Relaxed structures: R-3c LaAlO3(10-11) on P42/mnm TiO2(101)

2 cells of LaAlO3(10-11) on 2 of TiO2(101), with [1-210] along [10-1]; the film is strained by +2.0% and −0.7% in the plane and −0.1% along its normal. The learned potential PET-MAD placed the film on the substrate, for up to three pairs of terminations. DFT then relaxed up to 6 Å on each side of the interface, with the rest of the substrate held and the rest of the film rigid, and the same atoms of each slab alone.

The interface (18 Al, 18 La, 118 O and 32 Ti atoms), relaxed in r2SCAN+rVV10:
186
Lattice="0 5.4581 0 -9.175 0 0 0 0 53.76" pbc="T T F"
O -8.214 1.795 6.965
O -3.626 1.795 6.965
O -7.845 4.523 6.966
O -3.257 4.523 6.966
Ti -8.947 0.342 7.77
Ti -4.359 0.342 7.77
Ti -7.109 3.07 7.77
Ti -2.522 3.07 7.77
O -5.978 1.435 8.409
O -1.391 1.435 8.409
O -5.492 4.165 8.411
O -0.904 4.165 8.411
O -8.252 0.213 9.442
O -3.664 0.213 9.442
O -7.805 2.943 9.443
O -3.218 2.943 9.443
Ti -6.774 1.361 10.122
Ti -2.187 1.361 10.122
Ti -4.694 4.089 10.12
Ti -0.107 4.089 10.12
O -5.501 2.569 10.911
O -0.913 2.569 10.911
O -5.969 5.298 10.912
O -1.381 5.298 10.912
O -7.771 1.347 11.88
O -3.183 1.347 11.88
O -8.284 4.076 11.881
O -3.697 4.076 11.881
Ti -4.588 2.554 12.648
Ti 0 2.554 12.648
Ti -6.881 5.283 12.648
Ti -2.294 5.283 12.648
O -5.485 0.998 13.404
O -0.898 0.998 13.404
O -5.983 3.727 13.404
O -1.396 3.727 13.404
O -8.277 2.507 14.377
O -3.689 2.507 14.377
O -7.779 5.237 14.377
O -3.192 5.237 14.377
Ti -4.588 0.952 15.134
Ti 0 0.952 15.134
Ti -6.881 3.681 15.134
Ti -2.294 3.681 15.134
O -5.983 2.125 15.89
O -1.396 2.125 15.89
O -5.485 4.854 15.89
O -0.898 4.854 15.89
O -8.277 0.905 16.863
O -3.689 0.905 16.863
O -7.779 3.634 16.863
O -3.192 3.634 16.863
Ti -6.881 2.078 17.619
Ti -2.294 2.078 17.619
Ti -4.588 4.807 17.619
Ti 0 4.807 17.619
O -5.983 0.522 18.376
O -1.396 0.522 18.376
O -5.485 3.251 18.376
O -0.898 3.251 18.376
O -7.779 2.032 19.349
O -3.192 2.032 19.349
O -8.277 4.761 19.349
O -3.689 4.761 19.349
Ti -6.881 0.476 20.105
Ti -2.294 0.476 20.105
Ti -4.588 3.205 20.105
Ti 0 3.205 20.105
O -5.493 1.649 20.846
O -6.047 4.338 20.816
O -0.885 1.639 20.861
O -1.411 4.379 20.87
O -3.155 0.482 21.832
O -3.715 3.206 21.829
O -7.789 0.422 21.854
O -8.297 3.144 21.856
Ti -9.128 1.567 22.541
Ti -4.644 1.541 22.613
Ti -6.807 4.353 22.619
Ti -2.406 4.368 22.562
O -5.44 5.44 23.057
O -0.896 0.022 23.341
O -1.381 2.777 23.292
O -6 2.776 23.362
O -3.671 1.7 24.247
O -8.391 1.57 24.411
O -3.111 4.315 24.389
O -7.675 4.316 24.532
Ti -2.111 2.682 24.928
Ti -6.888 2.425 25.003
Ti -0.11 5.17 25.039
O -5.805 1.002 25.27
Ti -3.698 0.337 25.596
O -1.928 0.942 25.792
O -0.917 3.739 25.856
O -8.749 0.358 26.751
O -6.656 2.883 26.934
O -4.234 4.345 26.876
La -6.465 0 27.131
O -4.123 1.425 27.152
Al -4.843 2.895 27.935
Al -0.367 0.187 28.269
O -1.181 1.53 29.005
La -3.465 0.139 29.084
O -5.793 4.202 29.109
O -1.084 4.281 29.114
O -8.022 0.234 29.217
O -5.733 1.507 29.204
La -7.955 2.821 29.207
O -3.513 3.044 29.235
Al -1.908 2.864 30.108
Al -6.475 0.114 30.275
O -2.688 1.442 31.199
O -0.343 2.724 31.248
O -7.295 4.162 31.226
La -4.92 2.871 31.266
O -4.936 5.446 31.302
La -0.421 0.147 31.362
O -7.2 1.447 31.427
O -2.56 4.189 31.425
Al -3.432 0.149 32.392
Al -8.015 2.877 32.405
O -4.257 1.585 33.356
O -8.845 4.314 33.356
La -6.501 0.133 33.491
O -1.915 0.31 33.492
La -1.914 2.862 33.491
O -6.503 3.039 33.492
O -8.748 1.585 33.62
O -4.161 4.314 33.62
Al -0.382 0.141 34.58
Al -4.969 2.87 34.58
O -5.771 1.425 35.545
O -1.183 4.154 35.545
La -3.439 0.15 35.672
O -3.431 2.702 35.663
La -8.027 2.88 35.672
O -8.019 5.431 35.663
O -1.094 1.423 35.802
O -5.682 4.152 35.802
Al -6.494 0.141 36.76
Al -1.907 2.87 36.76
O -7.308 1.585 37.717
O -2.72 4.314 37.717
La -0.377 0.133 37.852
O -4.966 0.31 37.853
La -4.964 2.862 37.852
O -0.378 3.039 37.853
O -2.624 1.585 37.981
O -7.211 4.314 37.981
Al -3.432 0.141 38.941
Al -8.02 2.87 38.941
O -8.821 1.425 39.906
O -4.234 4.154 39.906
La -6.49 0.15 40.032
O -6.482 2.702 40.024
La -1.903 2.88 40.032
O -1.895 5.431 40.024
O -4.145 1.423 40.163
O -8.732 4.152 40.163
Al -0.372 0.153 41.128
Al -4.968 2.865 41.133
O -1.128 1.652 42.008
O -5.809 4.292 42.102
La -3.492 0.104 42.153
O -8.018 0.286 42.242
La -7.994 2.841 42.156
O -3.442 3.058 42.18
O -5.685 1.562 42.35
O -1.127 4.357 42.367
Al -1.928 2.865 43.245
Al -6.487 0.131 43.437
O -2.663 1.351 44.012
La -0.409 0.11 44.378
O -0.449 2.695 44.366
La -4.927 2.859 44.404
O -7.343 4.149 44.363
O -4.896 5.391 44.404
O -7.253 1.451 44.55
O -2.698 4.056 44.622
Al -3.358 0.354 45.348
Al -8.075 2.817 45.276
O -3.997 1.846 46.216
O -1.785 0.319 46.314
La -1.8 2.792 46.565
O -8.762 2.957 46.825

The strained slab of R-3c LaAlO3(10-11) alone (18 Al, 18 La and 54 O atoms), relaxed in r2SCAN+rVV10:
90
Lattice="0 5.4581 0 -9.175 0 0 0 0 33.6" pbc="T T F"
O -8.797 5.438 6.73
La -6.578 5.396 6.932
O -6.54 2.921 7.183
O -4.496 1.078 7.331
Al -5.055 2.595 8.179
Al -0.327 0.158 8.267
O -1.13 1.543 8.985
O -5.679 4.415 9.031
O -3.519 3.002 9.111
La -3.493 0.106 9.153
O -7.979 0.252 9.195
La -8.002 2.86 9.172
O -1.105 4.304 9.179
O -5.816 1.673 9.517
Al -1.933 2.844 10.107
Al -6.495 0.128 10.306
O -2.731 1.417 11.183
O -7.298 4.08 11.186
O -0.409 2.714 11.303
La -0.427 0.145 11.383
La -4.947 2.901 11.385
O -2.639 4.152 11.437
O -4.993 5.431 11.393
O -7.31 1.336 11.543
Al -3.461 0.142 12.427
Al -8.055 2.846 12.429
O -4.281 1.583 13.395
O -8.868 4.312 13.395
La -6.525 0.131 13.53
O -1.939 0.308 13.532
La -1.937 2.86 13.53
O -6.526 3.037 13.532
O -8.772 1.584 13.66
O -4.184 4.313 13.66
Al -0.405 0.139 14.619
Al -4.993 2.868 14.619
O -5.794 1.424 15.584
O -1.207 4.153 15.584
La -3.463 0.149 15.711
O -3.455 2.701 15.703
La -8.05 2.878 15.711
O -8.043 5.43 15.703
O -1.118 1.421 15.841
O -5.705 4.15 15.841
Al -6.518 0.139 16.799
Al -1.93 2.868 16.799
O -7.331 1.583 17.756
O -2.744 4.312 17.756
La -0.401 0.131 17.891
O -4.989 0.308 17.892
La -4.988 2.86 17.891
O -0.402 3.037 17.892
O -2.647 1.584 18.02
O -7.235 4.313 18.02
Al -3.456 0.139 18.98
Al -8.043 2.868 18.98
O -8.845 1.424 19.945
O -4.257 4.153 19.945
La -6.514 0.149 20.072
O -6.506 2.701 20.063
La -1.926 2.878 20.072
O -1.918 5.43 20.063
O -4.168 1.421 20.202
O -8.756 4.15 20.202
Al -0.396 0.151 21.168
Al -4.992 2.863 21.172
O -1.151 1.65 22.047
O -5.833 4.29 22.142
La -3.515 0.102 22.193
La -8.018 2.84 22.195
O -3.465 3.056 22.219
O -8.042 0.284 22.281
O -5.708 1.561 22.39
O -1.151 4.355 22.406
Al -1.952 2.863 23.284
Al -6.511 0.13 23.476
O -2.687 1.349 24.052
La -0.432 0.109 24.417
O -0.473 2.693 24.405
La -4.951 2.858 24.444
O -7.366 4.147 24.402
O -4.92 5.389 24.444
O -7.276 1.45 24.59
O -2.721 4.054 24.661
Al -8.099 2.816 25.315
Al -3.381 0.352 25.387
O -4.021 1.844 26.255
O -1.808 0.317 26.353
La -1.824 2.79 26.604
O -8.786 2.956 26.864

The interface (18 Al, 18 La, 118 O and 32 Ti atoms), relaxed in r2SCAN+rVV10:
186
Lattice="0 5.4581 0 -9.175 0 0 0 0 53.76" pbc="T T F"
O -8.214 1.795 6.94
O -3.626 1.795 6.94
O -7.845 4.523 6.941
O -3.257 4.523 6.941
Ti -8.947 0.342 7.745
Ti -4.359 0.342 7.745
Ti -7.109 3.07 7.745
Ti -2.522 3.07 7.745
O -5.978 1.435 8.385
O -1.391 1.435 8.385
O -5.492 4.165 8.386
O -0.904 4.165 8.386
O -8.252 0.213 9.417
O -3.664 0.213 9.417
O -7.805 2.943 9.418
O -3.218 2.943 9.418
Ti -6.774 1.361 10.098
Ti -2.187 1.361 10.098
Ti -4.694 4.089 10.095
Ti -0.107 4.089 10.095
O -5.501 2.569 10.886
O -0.913 2.569 10.886
O -5.969 5.298 10.887
O -1.381 5.298 10.887
O -7.771 1.347 11.855
O -3.183 1.347 11.855
O -8.284 4.076 11.857
O -3.697 4.076 11.857
Ti -4.588 2.554 12.623
Ti 0 2.554 12.623
Ti -6.881 5.283 12.623
Ti -2.294 5.283 12.623
O -5.485 0.998 13.38
O -0.898 0.998 13.38
O -5.983 3.727 13.38
O -1.396 3.727 13.38
O -8.277 2.507 14.353
O -3.689 2.507 14.353
O -7.779 5.237 14.353
O -3.192 5.237 14.353
Ti -4.588 0.952 15.109
Ti 0 0.952 15.109
Ti -6.881 3.681 15.109
Ti -2.294 3.681 15.109
O -5.983 2.125 15.865
O -1.396 2.125 15.865
O -5.485 4.854 15.865
O -0.898 4.854 15.865
O -8.277 0.905 16.838
O -3.689 0.905 16.838
O -7.779 3.634 16.838
O -3.192 3.634 16.838
Ti -6.881 2.078 17.595
Ti -2.294 2.078 17.595
Ti -4.588 4.807 17.595
Ti 0 4.807 17.595
O -5.983 0.522 18.351
O -1.396 0.522 18.351
O -5.485 3.251 18.351
O -0.898 3.251 18.351
O -7.779 2.032 19.324
O -3.192 2.032 19.324
O -8.277 4.761 19.324
O -3.689 4.761 19.324
Ti -6.881 0.476 20.08
Ti -2.294 0.476 20.08
Ti -4.588 3.205 20.08
Ti 0 3.205 20.08
O -5.462 1.66 20.835
O -0.893 1.655 20.83
O -5.987 4.381 20.82
O -1.397 4.38 20.842
O -7.771 0.431 21.818
O -3.153 0.458 21.833
O -8.279 3.166 21.799
O -3.686 3.176 21.836
Ti -9.138 1.646 22.489
Ti -2.366 4.324 22.577
Ti -6.819 4.359 22.57
Ti -4.524 1.647 22.687
O -5.378 5.454 23.235
O -0.911 0.046 23.288
O -6.033 2.732 23.261
O -1.363 2.758 23.335
O -8.341 1.581 24.269
O -3.074 4.319 24.341
O -7.743 4.359 24.273
O -3.665 1.642 24.41
Ti -0.141 5.381 24.905
Ti -7.024 2.645 24.969
Ti -4.593 5.26 25.004
Ti -1.958 2.649 25.134
O -6.051 1.071 25.546
O -5.439 3.789 25.563
O -0.74 3.915 25.742
O -1.161 1.204 25.949
O -3.865 0.132 26.831
O -7.419 2.888 26.859
La -4.889 2.19 27.114
O -2.722 3.103 27.146
Al -3.121 4.617 28.025
Al -7.884 2.338 28.374
La -1.758 2.023 28.944
O -8.705 0.914 29.003
O -6.355 2.068 29.244
O -4.298 3.802 29.154
O -1.796 4.876 29.167
La -6.365 5.053 29.327
O -3.921 1.051 29.357
O -8.537 3.621 29.374
Al -0.266 5.009 30.217
Al -4.81 2.348 30.331
O -1.093 1.014 31.228
O -5.746 3.718 31.279
La -3.287 5.065 31.337
O -7.894 5.263 31.343
O -3.345 2.576 31.427
O -5.535 0.983 31.495
La -7.958 2.305 31.461
O -0.938 3.769 31.518
Al -1.816 2.343 32.447
Al -6.381 5.051 32.49
O -2.624 0.888 33.434
O -7.212 3.617 33.434
O -0.282 2.163 33.571
La -4.869 2.34 33.569
O -4.87 4.892 33.571
La -0.281 5.069 33.569
O -7.116 0.888 33.699
O -2.528 3.617 33.699
Al -7.924 2.332 34.658
Al -3.336 5.061 34.658
O -4.138 1.048 35.623
O -8.725 3.777 35.623
La -1.807 2.322 35.75
O -6.386 2.5 35.742
La -6.394 5.051 35.75
O -1.799 5.229 35.742
O -8.636 1.05 35.88
O -4.049 3.779 35.88
Al -4.861 2.332 36.838
Al -0.274 5.061 36.838
O -5.675 0.888 37.795
O -1.087 3.617 37.795
O -3.333 2.163 37.931
La -7.919 2.34 37.93
O -7.92 4.892 37.931
La -3.332 5.069 37.93
O -0.991 0.888 38.059
O -5.579 3.617 38.059
Al -1.8 2.332 39.019
Al -6.387 5.061 39.019
O -7.188 1.048 39.984
O -2.601 3.777 39.984
La -4.857 2.322 40.11
O -0.262 2.5 40.102
La -0.27 5.051 40.11
O -4.849 5.229 40.102
O -2.512 1.05 40.241
O -7.099 3.779 40.241
Al -7.926 2.36 41.195
Al -3.332 5.077 41.2
O -8.806 1.007 42.185
O -4.197 3.695 42.241
O -1.811 4.882 42.238
La -6.372 5.081 42.231
O -6.413 2.146 42.345
La -1.852 2.331 42.307
O -8.555 3.736 42.328
O -4.053 0.97 42.377
Al -0.304 5.085 43.313
Al -4.876 2.318 43.519
O -1.23 0.88 44.372
La -7.997 2.349 44.39
O -0.833 3.647 44.373
O -5.806 3.691 44.438
O -7.969 5.346 44.387
O -3.285 2.475 44.486
La -3.336 5.086 44.453
O -5.528 0.916 44.661
Al -6.48 5.055 45.349
Al -1.817 2.688 45.538
O -2.375 4.212 46.372
O -0.49 2.073 46.553
La -0.267 5.243 46.611
O -7.239 4.814 46.85

The strained slab of R-3c LaAlO3(10-11) alone (18 Al, 18 La and 54 O atoms), relaxed in r2SCAN+rVV10:
90
Lattice="0 5.4581 0 -9.175 0 0 0 0 33.6" pbc="T T F"
O -7.024 2.826 6.854
La -4.844 2.243 6.968
O -4.718 5.372 7.119
O -2.783 3.291 7.248
Al -3.349 4.802 8.132
Al -7.811 2.388 8.297
O -8.777 1.052 8.931
O -3.853 1.081 9.239
O -6.335 2.034 9.247
La -1.783 2.373 9.162
O -8.503 3.727 9.233
O -1.843 4.933 9.169
La -6.329 5.054 9.175
O -4.31 3.776 9.256
Al -0.253 5.124 10.13
Al -4.821 2.334 10.31
O -1.074 1.025 11.239
O -5.761 3.683 11.292
La -3.278 5.097 11.34
O -7.888 5.313 11.286
La -7.925 2.348 11.405
O -3.311 2.562 11.387
O -0.923 3.757 11.418
O -5.465 0.962 11.454
Al -1.792 2.357 12.434
Al -6.372 5.068 12.429
O -2.613 0.921 13.398
O -7.201 3.65 13.398
O -0.272 2.196 13.534
La -4.858 2.373 13.533
O -4.859 4.925 13.534
La -0.27 5.102 13.533
O -7.105 0.92 13.662
O -2.517 3.649 13.662
Al -7.913 2.365 14.622
Al -3.325 5.094 14.622
O -4.127 1.08 15.587
O -8.714 3.809 15.587
La -1.796 2.355 15.714
O -6.375 2.532 15.706
La -6.383 5.084 15.714
O -1.788 5.261 15.706
O -8.626 1.083 15.844
O -4.038 3.812 15.844
Al -4.851 2.365 16.802
Al -0.263 5.094 16.802
O -5.664 0.921 17.759
O -1.077 3.65 17.759
O -3.322 2.196 17.895
La -7.908 2.373 17.894
O -7.91 4.925 17.895
La -3.321 5.102 17.894
O -0.98 0.92 18.023
O -5.568 3.649 18.023
Al -1.789 2.365 18.983
Al -6.376 5.094 18.983
O -7.178 1.08 19.948
O -2.59 3.809 19.948
La -4.846 2.355 20.074
O -0.251 2.532 20.066
La -0.259 5.084 20.074
O -4.838 5.261 20.066
O -2.501 1.083 20.205
O -7.089 3.812 20.205
Al -7.915 2.392 21.159
Al -3.321 5.109 21.164
O -8.795 1.039 22.148
O -4.186 3.728 22.205
O -1.8 4.915 22.202
La -6.361 5.113 22.195
O -4.042 1.002 22.341
O -6.402 2.179 22.308
La -1.841 2.364 22.271
O -8.544 3.768 22.291
Al -0.293 5.118 23.277
Al -4.865 2.351 23.483
O -1.219 0.913 24.335
O -0.822 3.68 24.337
La -7.986 2.381 24.354
O -3.274 2.508 24.45
O -5.795 3.723 24.401
La -3.325 5.119 24.417
O -7.958 5.378 24.351
O -5.517 0.949 24.625
Al -6.469 5.088 25.313
Al -1.806 2.72 25.502
O -2.364 4.245 26.336
O -0.48 2.105 26.517
La -0.257 5.275 26.575
O -7.229 4.847 26.814
